Relaxed point defects in Co2Si (Pnma)

Each is one defect in a periodic cell, named by the atoms that it adds and removes. Nearby atoms may have rearranged, and its site needn't be the most stable one. Unless it was free, the lattice is the bulk crystal's, which may come from another functional.

One interstitial Be atom (BeCo48Si24, net moment 37.2 μB), relaxed in r2SCAN with the lattice free:
73
Lattice="0.0018 -11.1578 0.0428 4.8628 -7.4123 -6.9808 0.0302 14.8229 13.9838" pbc="T T T"
Co 3.893 -4.62 -3.989
Co 3.986 -12.069 -3.916
Co 4.02 -8.383 -3.946
Si 3.289 -6.519 -2.922
Si 3.213 -13.91 -2.796
Si 3.452 -10.219 -2.723
Co 2.263 -4.656 -1.988
Co 2.247 -12.022 -1.921
Co 2.27 -8.382 -1.949
Co 4.722 -8.451 -1.557
Co 4.707 -4.62 -1.595
Co 4.691 -12.038 -1.501
Si 1.055 -6.515 -0.761
Si 0.998 -2.726 -0.805
Si 1.007 -10.179 -0.687
Co 3.459 -6.517 -0.66
Co 3.305 -2.741 -0.497
Co 3.272 -10.226 -0.389
Co 1.583 -4.541 0.358
Co 1.588 -0.91 0.434
Co 1.69 -8.336 0.53
Si 3.938 -4.582 0.645
Si 3.973 -8.379 0.701
Si 3.881 -0.928 0.75
Be 2.474 -6.31 1.044
Co 0.185 -2.794 1.536
Co 0.163 0.938 1.525
Co 0.241 -6.491 1.57
Co 2.619 -2.81 1.924
Co 2.603 0.909 1.982
Si 1.424 -4.678 2.701
Si 1.453 -0.956 2.774
Si 1.242 2.657 2.801
Co 2.504 -6.716 2.934
Co 4.045 -4.697 3.056
Co 4.027 -0.947 3.072
Co 4.082 2.765 3.078
Co 0.882 -2.844 3.923
Co 0.731 0.856 3.988
Co 0.559 -6.518 4.083
Si 3.393 -2.825 4.207
Si 3.43 0.902 4.243
Si 3.773 4.636 4.577
Co 2.283 -4.765 5.001
Co 2.286 -0.957 5.045
Co 2.278 2.802 4.994
Co 4.723 -4.623 5.497
Co 4.733 -0.933 5.475
Co 4.729 2.731 5.477
Si 1.045 -2.83 6.268
Si 1.033 0.901 6.267
Si 1.002 4.629 6.299
Co 3.325 -2.814 6.547
Co 3.316 0.911 6.556
Co 3.285 4.612 6.68
Co 1.604 -0.957 7.438
Co 1.597 2.757 7.431
Co 1.622 6.482 7.406
Si 3.917 -0.947 7.729
Si 3.919 6.491 7.73
Si 3.916 2.738 7.766
Co 0.056 0.922 8.52
Co 0.188 4.628 8.549
Co 0.181 8.329 8.512
Co 2.597 0.908 8.892
Co 2.605 8.302 8.863
Co 2.618 4.621 9.001
Si 1.455 6.463 9.749
Si 1.477 10.166 9.702
Si 1.474 2.776 9.76
Co 0.964 0.888 10.891
Co 0.867 8.312 10.91
Co 0.828 4.619 10.957
